Relaxed structures: Pm-3m KMgF3(110) on P63/mmc InGaO3(11-20)

3 cells of KMgF3(110) on 1 of InGaO3(11-20), with [1-10] along [1-100]; the film is strained by +3.0% and +1.5% in the plane and −1.3% along its normal. The learned potential PET-MAD placed the film on the substrate, for up to three pairs of terminations. DFT then relaxed up to 6 Å on each side of the interface, with the rest of the substrate held and the rest of the film rigid, and the same atoms of each slab alone.

The interface (63 F, 22 Ga, 22 In, 21 K, 21 Mg and 66 O atoms), relaxed in r2SCAN+rVV10:
215
Lattice="5.753 0 0 0 12.0271 0 0 0 50.4" pbc="T T F"
O 4.141 1.071 6.746
O 3.847 4.84 6.698
O 1.613 7.084 6.746
O 1.907 10.853 6.702
O 0.245 3.335 6.805
O 5.511 9.346 6.803
In 0.028 5.654 6.902
In 5.726 11.667 6.902
Ga 4.187 2.96 6.979
Ga 1.568 8.974 6.978
In 2.872 0.064 8.322
O 0.965 1.006 8.342
In 2.881 6.08 8.321
O 4.788 7.021 8.342
O 2.98 2.9 8.447
Ga 1.085 2.981 8.434
O 2.774 8.911 8.447
Ga 4.669 8.995 8.432
O 1.109 4.961 8.607
O 4.646 10.973 8.606
In 5.741 0.053 10.113
O 3.823 1.057 10.117
O 0.05 2.939 10.068
Ga 3.882 3.018 10.128
O 3.876 4.973 10.063
In 0.012 6.068 10.113
O 1.93 7.071 10.117
Ga 1.872 9.032 10.128
O 5.703 8.95 10.067
O 1.877 10.986 10.063
In 2.877 0 11.75
O 0.959 1.052 11.75
Ga 0.959 3.007 11.75
O 2.877 3.007 11.75
O 0.959 4.962 11.75
In 2.877 6.014 11.75
O 4.794 7.065 11.75
O 2.877 9.02 11.75
Ga 4.794 9.02 11.75
O 4.794 10.976 11.75
In 0 0 13.411
O 3.835 1.052 13.411
O 0 3.007 13.411
Ga 3.835 3.007 13.411
O 3.835 4.962 13.411
In 0 6.014 13.411
O 1.918 7.065 13.411
O 0 9.02 13.411
Ga 1.918 9.02 13.411
O 1.918 10.976 13.411
In 2.877 0 15.071
O 0.959 1.052 15.071
Ga 0.959 3.007 15.071
O 2.877 3.007 15.071
O 0.959 4.962 15.071
In 2.877 6.014 15.071
O 4.794 7.065 15.071
O 2.877 9.02 15.071
Ga 4.794 9.02 15.071
O 4.794 10.976 15.071
In 0 0 16.732
O 3.835 1.052 16.732
O 0 3.007 16.732
Ga 3.835 3.007 16.732
O 3.835 4.962 16.732
In 0 6.014 16.732
O 1.918 7.065 16.732
O 0 9.02 16.732
Ga 1.918 9.02 16.732
O 1.918 10.976 16.732
In 2.877 0 18.393
O 0.959 1.052 18.393
Ga 0.959 3.007 18.393
O 2.877 3.007 18.393
O 0.959 4.962 18.393
In 2.877 6.014 18.393
O 4.794 7.065 18.393
O 2.877 9.02 18.393
Ga 4.794 9.02 18.393
O 4.794 10.976 18.393
O 1.861 7.116 19.943
In 5.724 0.04 20.045
O 0.032 2.962 20.035
In 5.747 6.013 20.026
Ga 1.856 9.042 20.011
O 1.868 10.968 20.036
O 3.794 1.05 20.065
Ga 3.879 3.023 20.075
O 3.838 4.976 20.089
O 5.661 9.006 20.141
O 1.201 4.956 21.464
Ga 1.144 2.986 21.628
O 0.975 1.04 21.717
In 2.833 6.269 21.685
O 2.812 8.884 21.662
O 4.691 11.054 21.726
In 2.812 12.002 21.737
O 3.067 2.905 21.829
O 4.806 6.931 21.836
Ga 4.677 9.011 21.801
O 0.179 3.325 23.106
In 0.085 5.58 23.223
O 1.664 7.074 23.242
Ga 1.547 8.959 23.221
O 1.829 10.85 23.22
Ga 4.18 2.985 23.404
In 0.009 11.904 23.36
O 5.42 9.166 23.483
O 4.153 1.206 24.026
O 4.018 4.73 24.154
F 1.026 1.063 24.818
F 1.003 5.016 25.017
F 1.639 9.008 25.117
F 5.23 11.079 25.573
Mg 5.427 9.008 25.737
F 5.151 7.025 25.768
K 2.48 6.831 25.863
K 2.481 11.225 25.859
Mg 5.181 1.119 25.957
K 2.197 3.031 25.974
Mg 5.108 4.971 26.027
F 5.106 3.024 26.15
F 3.779 9.096 27.072
F 3.696 0.994 27.25
F 3.631 5.021 27.295
F 0.784 0.976 27.419
F 0.75 9.086 27.418
F 0.703 5.053 27.527
Mg 2.331 9.054 28.617
Mg 2.296 1.011 28.714
F 2.294 3.019 28.712
Mg 2.269 5.046 28.738
F 2.342 7.059 28.668
K 5.185 7.096 28.687
F 2.354 11.045 28.681
K 5.193 11.015 28.698
K 5.166 3.025 28.78
F 3.792 9.049 30.019
F 0.896 1.013 30.127
F 3.765 1.026 30.07
F 3.76 5.037 30.077
F 0.922 9.05 30.112
F 0.912 5.045 30.169
Mg 5.188 1.028 31.478
K 2.312 3.033 31.478
F 5.188 3.033 31.478
Mg 5.188 5.037 31.478
K 2.312 7.042 31.478
F 5.188 7.042 31.478
Mg 5.188 9.046 31.478
K 2.312 11.051 31.478
F 5.188 11.051 31.478
F 0.873 1.028 32.856
F 3.75 1.028 32.856
F 0.873 5.037 32.856
F 3.75 5.037 32.856
F 0.873 9.046 32.856
F 3.75 9.046 32.856
Mg 2.312 1.028 34.235
F 2.312 3.033 34.235
K 5.188 3.033 34.235
Mg 2.312 5.037 34.235
F 2.312 7.042 34.235
K 5.188 7.042 34.235
Mg 2.312 9.046 34.235
F 2.312 11.051 34.235
K 5.188 11.051 34.235
F 0.873 1.028 35.614
F 3.75 1.028 35.614
F 0.873 5.037 35.614
F 3.75 5.037 35.614
F 0.873 9.046 35.614
F 3.75 9.046 35.614
Mg 5.188 1.028 36.992
K 2.312 3.033 36.992
F 5.188 3.033 36.992
Mg 5.188 5.037 36.992
K 2.312 7.042 36.992
F 5.188 7.042 36.992
Mg 5.188 9.046 36.992
K 2.312 11.051 36.992
F 5.188 11.051 36.992
F 0.873 1.028 38.371
F 3.75 1.028 38.371
F 0.873 5.037 38.371
F 3.75 5.037 38.371
F 0.873 9.046 38.371
F 3.75 9.046 38.371
K 5.144 3.032 39.737
K 5.144 7.041 39.737
K 5.144 11.05 39.737
Mg 2.3 1.029 39.771
F 2.324 3.033 39.766
Mg 2.3 5.038 39.771
F 2.324 7.042 39.766
Mg 2.3 9.047 39.771
F 2.324 11.051 39.766
F 0.768 1.028 41.005
F 0.768 5.037 41.005
F 0.768 9.046 41.005
F 3.613 1.029 41.301
F 3.613 5.038 41.301
F 3.613 9.047 41.301
Mg 5.241 1.029 42.438
Mg 5.241 5.038 42.438
Mg 5.241 9.047 42.438
F 4.968 3.035 42.532
F 4.968 7.043 42.532
F 4.968 11.053 42.532
K 2.142 3.036 42.711
K 2.142 7.045 42.711
K 2.142 11.054 42.711
F 0.858 1.03 43.71
F 0.858 5.039 43.71
F 0.858 9.048 43.71

The strained slab of Pm-3m KMgF3(110) alone (63 F, 21 K and 21 Mg atoms), relaxed in r2SCAN+rVV10:
105
Lattice="5.753 0 0 0 12.0271 0 0 0 32" pbc="T T F"
F 0.871 1.029 6.54
F 0.87 5.039 6.539
F 0.872 9.048 6.541
K 2.147 3.034 7.498
K 2.148 7.043 7.498
K 2.146 11.052 7.507
F 4.981 3.034 7.713
F 4.98 7.043 7.713
F 4.98 11.052 7.715
Mg 5.242 1.029 7.793
Mg 5.242 5.038 7.793
Mg 5.243 9.047 7.793
F 3.597 1.029 8.901
F 3.597 5.039 8.9
F 3.598 9.047 8.902
F 0.744 1.028 9.249
F 0.744 5.037 9.249
F 0.745 9.047 9.249
Mg 2.305 1.029 10.45
Mg 2.305 5.037 10.449
Mg 2.305 9.046 10.45
F 2.325 3.033 10.456
K 5.158 3.032 10.497
F 2.324 7.042 10.456
K 5.157 7.042 10.496
F 2.325 11.051 10.456
K 5.159 11.05 10.496
F 3.792 1.028 11.798
F 3.792 5.037 11.798
F 3.792 9.046 11.799
F 0.92 1.028 11.904
F 0.92 5.037 11.903
F 0.92 9.046 11.904
Mg 5.195 1.028 13.238
K 2.318 3.032 13.238
F 5.195 3.032 13.238
Mg 5.195 5.037 13.238
K 2.318 7.041 13.238
F 5.195 7.041 13.238
Mg 5.195 9.046 13.238
K 2.318 11.05 13.238
F 5.195 11.05 13.238
F 0.88 1.028 14.617
F 3.757 1.028 14.617
F 0.88 5.037 14.617
F 3.757 5.037 14.617
F 0.88 9.046 14.617
F 3.757 9.046 14.617
Mg 2.318 1.028 15.995
F 2.318 3.032 15.995
K 5.195 3.032 15.995
Mg 2.318 5.037 15.995
F 2.318 7.041 15.995
K 5.195 7.041 15.995
Mg 2.318 9.046 15.995
F 2.318 11.05 15.995
K 5.195 11.05 15.995
F 0.88 1.028 17.374
F 3.757 1.028 17.374
F 0.88 5.037 17.374
F 3.757 5.037 17.374
F 0.88 9.046 17.374
F 3.757 9.046 17.374
Mg 5.195 1.028 18.752
K 2.318 3.032 18.752
F 5.195 3.032 18.752
Mg 5.195 5.037 18.752
K 2.318 7.041 18.752
F 5.195 7.041 18.752
Mg 5.195 9.046 18.752
K 2.318 11.05 18.752
F 5.195 11.05 18.752
F 0.88 1.028 20.131
F 3.757 1.028 20.131
F 0.88 5.037 20.131
F 3.757 5.037 20.131
F 0.88 9.046 20.131
F 3.757 9.046 20.131
Mg 2.307 1.028 21.531
F 2.33 3.033 21.526
K 5.151 3.032 21.497
Mg 2.307 5.037 21.531
F 2.33 7.042 21.526
K 5.151 7.04 21.497
Mg 2.307 9.046 21.531
K 5.151 11.05 21.497
F 2.33 11.051 21.526
F 0.775 1.028 22.765
F 0.775 5.037 22.765
F 0.775 9.046 22.765
F 3.62 1.029 23.061
F 3.62 5.038 23.061
F 3.62 9.047 23.061
Mg 5.248 1.029 24.198
Mg 5.248 5.038 24.198
Mg 5.248 9.047 24.198
F 4.974 3.034 24.292
F 4.974 7.043 24.292
F 4.974 11.052 24.292
K 2.149 3.035 24.471
K 2.149 7.045 24.471
K 2.149 11.053 24.471
F 0.865 1.03 25.47
F 0.865 5.039 25.47
F 0.865 9.048 25.47
